Relaxed surfaces of CaHfB2O6 (R-3)

Miller indices refer to the conventional cell with roughly a = 4.9 Å, c = 15.6 Å. A slab's termination, or an adsorbate's site, needn't be the most stable one. Unless it was free, the lattice is the bulk crystal's, which may come from another functional.

A (01-12) slab (6 B, 3 Ca, 3 Hf and 18 O atoms), relaxed in LDA:
30
Lattice="4.8794 0 0 0 5.9365 0 0 0 26.0905" pbc="T T F"
O 1.142 4.991 7.841
B 4.705 4.936 8.13
O 3.876 0.104 8.291
O 4.071 3.762 8.494
Hf 2.479 4.874 9.292
Ca 4.839 1.859 9.38
O 1.897 3.023 10.042
O 0.967 5.896 10.331
O 3.584 5.447 11.005
B 2.444 2.501 11.197
B 0.06 5.352 11.2
O 3.807 2.466 11.329
O 1.646 2.002 12.185
O 0.548 4.711 12.31
Hf 0 2.889 13.045
Ca 2.44 5.857 13.045
O 4.332 1.067 13.78
O 3.233 3.776 13.905
O 1.073 3.312 14.761
B 4.82 0.425 14.89
B 2.436 3.277 14.894
O 1.295 0.331 15.086
O 3.912 5.818 15.759
O 2.983 2.755 16.048
Ca 0.041 3.919 16.711
Hf 2.4 0.904 16.798
O 0.809 2.016 17.596
O 1.003 5.674 17.799
B 0.175 0.842 17.961
O 3.737 0.787 18.25

A (10-14) slab (8 B, 4 Ca, 4 Hf and 24 O atoms), relaxed in LDA:
40
Lattice="4.8794 0 0 0 7.6844 0 0 0 25.4701" pbc="T T F"
O 1.019 1.871 7.717
O 4.436 5.452 7.728
O 3.637 2.467 8.288
B 0.087 6.518 8.286
O 1.482 6.744 8.316
B 0.119 2.59 8.433
Ca 2.508 4.611 8.377
Hf 2.456 0.811 8.618
O 4.186 7.478 8.979
O 0.622 3.445 9.401
O 1.902 1.04 10.489
O 3.258 4.887 10.599
O 1.091 5.606 11.249
Ca 4.835 7.629 11.249
B 2.468 2.001 11.323
Hf 0.026 3.847 11.277
O 3.826 2.077 11.36
B 2.454 5.691 11.365
O 1.664 2.816 12.051
O 3.008 6.602 12.22
O 4.311 4.181 13.25
O 0.775 0.282 13.419
O 3.493 1.022 14.11
B 4.851 1.097 14.147
B 4.865 5.092 14.105
Ca 2.485 3.154 14.221
O 1.349 5.177 14.221
Hf 2.414 6.936 14.193
O 4.061 5.896 14.872
O 0.538 2.058 14.981
O 1.818 7.338 16.069
O 3.133 3.305 16.491
Hf 4.863 2.287 16.852
B 2.321 0.508 17.037
Ca 4.811 6.172 17.093
O 3.682 0.631 17.182
O 0.958 4.039 17.154
B 2.352 4.264 17.184
O 2.883 5.33 17.742
O 1.42 1.227 17.753

A (2-1-16) slab (12 B, 6 Ca, 6 Hf and 36 O atoms), relaxed in LDA:
60
Lattice="7.6844 0 0 -3.0983 7.863 0 0 0 25.592" pbc="T T F"
O 2.864 2.655 7.866
O 2.07 5.285 8.017
B 2.266 1.422 8.074
O 2.984 0.297 8.276
O 0.909 1.569 8.303
O -0.676 4.135 8.443
Ca 4.742 3.654 8.609
Hf 1.244 3.597 8.774
O -2.204 5.853 8.977
B -0.975 5.359 9.076
B 2.663 5.691 9.157
O 2.673 6.972 9.621
O 4.938 1.742 9.926
O 3.119 4.614 9.945
O 0.028 5.843 9.928
Ca -2.885 7.826 9.918
Hf 0.81 7.795 9.986
O 2.192 0.917 10.748
O 1.059 3.023 10.682
B 5.69 2.226 10.966
B 2.06 2.201 11.171
O 5.589 3.579 11.242
O 6.525 1.403 11.66
O 4.967 6.291 11.853
Hf 3.867 4.558 11.952
Ca -0.065 4.686 11.957
O 2.959 2.72 12.06
O 1.057 7.564 12.056
O 2.116 5.486 12.368
B 1.983 6.802 12.71
B -1.983 6.824 12.882
O 0.982 0.277 13.224
O 0.139 3.043 13.532
O -1.057 6.062 13.536
Ca 3.163 1.077 13.635
Hf 6.916 1.205 13.64
O 2.717 7.335 13.739
O 4.257 4.359 13.932
O 5.194 2.183 14.35
B 1.038 3.562 14.421
B 5.093 3.537 14.626
O 0.906 4.846 14.844
O 2.039 2.739 14.91
O -0.02 1.148 15.647
Hf -0.81 5.83 15.606
O 5.844 4.02 15.666
Ca 2.885 5.799 15.674
O -0.028 7.783 15.664
O 5.011 6.654 15.971
B 0.435 0.072 16.435
B 4.073 0.404 16.516
O 2.204 7.772 16.615
Hf 1.854 2.166 16.818
Ca 6.041 2.109 16.983
O 3.775 1.628 17.149
O 2.19 4.194 17.289
O 0.114 5.466 17.316
B 0.833 4.341 17.518
O 1.029 0.478 17.575
O 0.234 3.108 17.726

A (10-17) slab (24 B, 12 Ca, 12 Hf and 72 O atoms), relaxed in LDA:
120
Lattice="9.7588 0 0 -2.4397 11.1591 0 0 0 26.8927" pbc="T T F"
O 1.205 8.365 7.546
O -1.157 8.549 7.591
O 6.147 8.357 7.67
B 0.095 9.04 7.884
Ca 7.438 10.385 7.982
B 5.048 8.963 8.226
O 8.49 5.314 8.316
O 3.845 8.376 8.322
O 0.094 10.256 8.532
O 4.711 4.113 8.574
O 1.204 5.481 8.608
Hf 7.489 7.194 8.695
O 5.302 10.243 8.714
B -0.102 5.825 8.819
Hf 2.258 7.325 8.822
B 4.802 5.347 9.051
O 6.037 5.942 9.248
O 0.767 0.888 9.431
Ca 7.011 3.745 9.407
O 3.692 6.029 9.543
O 5.732 1.008 9.556
Ca 2.612 3.889 9.611
O -0.326 6.985 9.564
O 8.37 1.785 9.84
O 3.5 1.766 9.946
B -0.024 1.894 9.936
B 4.86 1.888 10.09
Hf 2.475 0.051 10.323
O 6.864 8.271 10.313
Hf 7.273 0.101 10.433
O 0.554 3.001 10.504
O 1.966 8.212 10.541
O 5.38 2.919 10.839
B 7.357 9.419 10.905
B 2.512 9.414 10.964
O 3.856 9.527 11.037
O -1.05 9.562 10.958
Ca 4.847 7.39 11.343
O 1.663 10.415 11.325
O 6.529 10.406 11.346
O 8.016 4.553 11.384
Ca 0.015 7.617 11.684
O 3.19 4.5 11.761
O 5.899 5.426 12.037
O 1.061 5.49 11.975
B 7.263 5.536 11.978
O 1.909 0.798 12.17
B 2.421 5.552 12.173
O 6.72 0.836 12.311
Hf -0.072 3.77 12.329
O 7.865 6.648 12.493
Hf 4.897 3.721 12.61
O 3.013 6.654 12.735
B 2.39 1.902 12.808
B 7.299 1.924 12.904
O 8.661 2.07 12.851
O 3.728 2.068 13.071
O 1.498 2.832 13.276
Ca 0.029 0.068 13.396
O 5.667 8.367 13.353
Ca 4.85 0.016 13.497
O 6.532 2.877 13.539
O 0.942 8.412 13.616
O -1.288 9.175 13.822
O 3.537 9.174 14.042
B 4.9 9.319 13.988
B 0.05 9.341 14.085
O -0.574 4.59 14.158
Hf 7.302 7.523 14.283
O 4.333 4.595 14.4
Hf 2.512 7.474 14.563
O 5.478 10.407 14.582
B 0.019 5.692 14.72
O 0.531 10.445 14.722
B 4.936 5.708 14.914
O 1.378 5.754 14.917
O 6.299 5.818 14.856
O -0.751 6.743 15.132
Ca 2.424 3.627 15.209
O 5.669 0.837 15.546
Ca 7.351 3.854 15.55
O 4.183 6.691 15.508
O 0.777 0.829 15.568
O 3.49 1.682 15.935
O 8.343 1.716 15.855
B -0.072 1.83 15.929
B 4.842 1.825 15.988
O 6.819 8.324 16.054
O 0.473 3.032 16.352
O 1.886 8.242 16.388
Hf 4.925 11.143 16.46
Hf 2.404 0.034 16.569
O 5.335 2.973 16.579
B 7.339 9.355 16.803
O -1.06 9.477 16.947
B 2.464 9.35 16.956
O 3.828 9.459 17.053
O 2.765 4.259 17.328
Ca -0.172 7.355 17.282
O 6.467 10.236 17.337
O 8.506 5.215 17.35
Ca 5.187 7.498 17.486
O 1.672 10.356 17.461
O 6.161 5.302 17.645
B 7.397 5.897 17.842
Hf 0.182 3.918 18.071
B 2.541 5.418 18.074
O 6.897 1 18.179
Hf 4.71 4.049 18.197
O 1.236 5.763 18.284
O 7.488 7.13 18.319
O 2.346 0.987 18.36
O 8.354 2.867 18.571
O 3.708 5.93 18.576
B 7.151 2.28 18.667
Ca 4.761 0.859 18.911
B 2.344 2.204 19.009
O 6.051 2.886 19.222
O 3.597 2.695 19.302
O 1.235 2.879 19.347
